Relaxed structures: Cd0.9375Mg0.0625S/Hg0.375Mg0.625Se on Hg0.0625Cd0.9375S(001)

Each layer is strained to the substrate's lattice, and an alloy is one quasirandom cell.

Bulk Cd0.9375Mg0.0625S, strained in its (001) plane (Cd0.9375Mg0.0625S), relaxed in r2SCAN+rVV10:
{"group": "Pm", "cell": {"a": 8.296, "b": 8.296, "c": 11.645, "beta": 90.0}, "sites": [["Cd", "1a", 0.25, 0, 0.3127], ["Cd", "1a", 0.25, 0, 0.8115], ["Cd", "1a", 0.75, 0, 0.3126], ["Cd", "1b", 0.25, 0.5, 0.3124], ["Cd", "1b", 0.25, 0.5, 0.8126], ["Cd", "1b", 0.75, 0.5, 0.3124], ["Cd", "1b", 0.75, 0.5, 0.8136], ["Cd", "2c", 0.5006, 0.2483, 0.5641], ["Cd", "2c", 0.5019, 0.2493, 0.061], ["Cd", "2c", 0.9981, 0.2493, 0.061], ["Cd", "2c", 0.9994, 0.2483, 0.564], ["Mg", "1a", 0.7501, 0, 0.8122], ["S", "1a", 0.5001, 0, 0.1873], ["S", "1a", 0.507, 0, 0.6921], ["S", "1a", 0.993, 0, 0.6921], ["S", "1a", 0.9999, 0, 0.1873], ["S", "1b", 0.5002, 0.5, 0.6877], ["S", "1b", 0.5004, 0.5, 0.1862], ["S", "1b", 0.9995, 0.5, 0.1862], ["S", "1b", 0.9998, 0.5, 0.6877], ["S", "2c", 0.25, 0.2497, 0.4388], ["S", "2c", 0.25, 0.2498, 0.9374], ["S", "2c", 0.75, 0.25, 0.4378], ["S", "2c", 0.75, 0.2428, 0.9328]]}

Bulk Hg0.375Mg0.625Se, strained in its (001) plane (6 Hg, 10 Mg and 16 Se atoms), relaxed in r2SCAN+rVV10:
32
Lattice="8.2958 0 0 0 8.2958 0 0 0 12.456" pbc="T T T"
Mg 4.147 0.003 0.74
Mg 4.148 4.152 0.745
Hg 0.004 8.263 0.731
Mg 0 4.148 0.758
Se 2.077 4.248 2.242
Se 6.22 4.248 2.242
Se 2.141 8.245 2.315
Se 6.158 8.244 2.312
Hg 2.098 2.123 3.834
Hg 6.218 2.121 3.832
Mg 2.08 6.222 3.875
Mg 6.216 6.222 3.873
Se 0 6.224 5.355
Se 4.149 6.155 5.39
Se 0.008 2.084 5.461
Se 4.157 2.148 5.513
Mg 4.149 4.199 7.029
Hg 4.156 8.271 7.012
Hg 0.002 4.189 7.082
Hg 0.008 8.271 7.059
Se 2.161 4.13 8.629
Se 6.136 4.131 8.628
Se 2.089 8.267 8.703
Se 6.218 8.269 8.703
Mg 2.084 2.071 10.155
Mg 6.214 2.074 10.155
Mg 2.079 6.169 10.153
Mg 6.171 6.17 10.152
Se 0.002 2.14 11.636
Se 8.276 6.121 11.598
Se 4.15 2.078 11.694
Se 4.129 6.222 11.691

A superlattice of the two layers (23 Cd, 9 Hg, 16 Mg, 24 S and 24 Se atoms), relaxed in r2SCAN:
96
Lattice="8.2958 0 0 0 8.2958 0 0 0 36.1308" pbc="T T T"
Cd 0.004 4.183 0.691
Cd 4.142 4.189 0.708
Cd 0.004 8.267 0.685
Cd 4.142 8.264 0.69
S 2.069 4.161 2.176
S 6.226 4.165 2.161
S 2.071 8.293 2.169
S 6.223 8.288 2.154
Cd 2.073 2.077 3.639
Cd 6.222 2.076 3.612
Cd 6.223 6.229 3.639
Cd 2.072 6.23 3.651
S 4.159 2.078 5.103
S 8.284 2.079 5.103
S 4.152 6.226 5.103
S 8.29 6.226 5.105
Cd 4.166 0.002 6.572
Cd 8.278 0.003 6.571
Cd 4.166 4.154 6.574
Cd 8.278 4.154 6.573
S 2.073 0.001 8.012
S 2.073 4.154 8.017
S 6.223 4.213 8.074
S 6.223 8.237 8.07
Cd 2.07 2.075 9.471
Cd 6.226 2.075 9.458
Cd 2.071 6.228 9.489
Mg 6.225 6.227 9.472
S 4.151 2.068 10.921
S 8.294 2.073 10.935
S 4.212 6.233 10.872
S 8.232 6.228 10.884
Cd 4.159 4.163 12.347
Cd 8.286 4.165 12.376
Cd 4.159 8.285 12.378
Cd 8.286 8.284 12.385
S 2.078 0 13.842
S 6.21 4.142 13.842
S 2.086 4.151 13.814
S 6.219 0.007 13.869
Cd 2.085 2.084 15.301
Cd 6.214 2.083 15.333
Cd 2.092 6.215 15.294
Cd 6.205 6.215 15.308
S 0.005 6.127 16.734
S 0.01 2.128 16.779
S 4.14 2.091 16.825
S 4.144 6.231 16.8
Mg 4.145 0.006 18.108
Mg 4.145 4.168 18.134
Mg 0.003 4.143 18.159
Hg 0.005 8.256 18.192
Se 2.08 4.256 19.631
Se 6.216 4.255 19.624
Se 2.17 8.228 19.716
Se 6.128 8.228 19.708
Hg 2.098 2.123 21.201
Hg 6.206 2.121 21.195
Mg 2.091 6.21 21.278
Mg 6.203 6.21 21.272
Se 8.293 6.222 22.728
Se 0.001 2.084 22.823
Se 4.149 6.139 22.785
Se 4.152 2.141 22.889
Mg 4.148 4.178 24.407
Hg 0.004 8.275 24.422
Hg 4.153 8.266 24.388
Hg 8.295 4.182 24.451
Se 2.161 4.145 25.997
Se 6.134 4.145 25.999
Se 2.083 8.284 26.072
Se 6.218 8.284 26.072
Mg 2.096 2.089 27.513
Mg 6.201 2.089 27.514
Mg 2.099 6.192 27.511
Mg 6.196 6.192 27.511
Se -0.001 6.096 28.944
Se 0 2.142 28.976
Se 4.148 6.219 29.034
Se 4.148 2.087 29.05
Mg 4.149 0 30.519
Hg 0.001 8.252 30.505
Mg 8.295 4.132 30.571
Mg 4.149 4.159 30.55
Se 2.076 4.241 32.039
Se 6.219 4.24 32.042
Se 2.14 8.219 32.087
Se 6.157 8.217 32.088
Hg 2.085 2.097 33.601
Hg 6.219 2.093 33.604
Mg 2.075 6.212 33.668
Mg 6.22 6.212 33.671
Se 0.001 6.222 35.147
Se 0.004 2.079 35.25
Se 4.145 6.219 35.155
Se 4.149 2.085 35.27
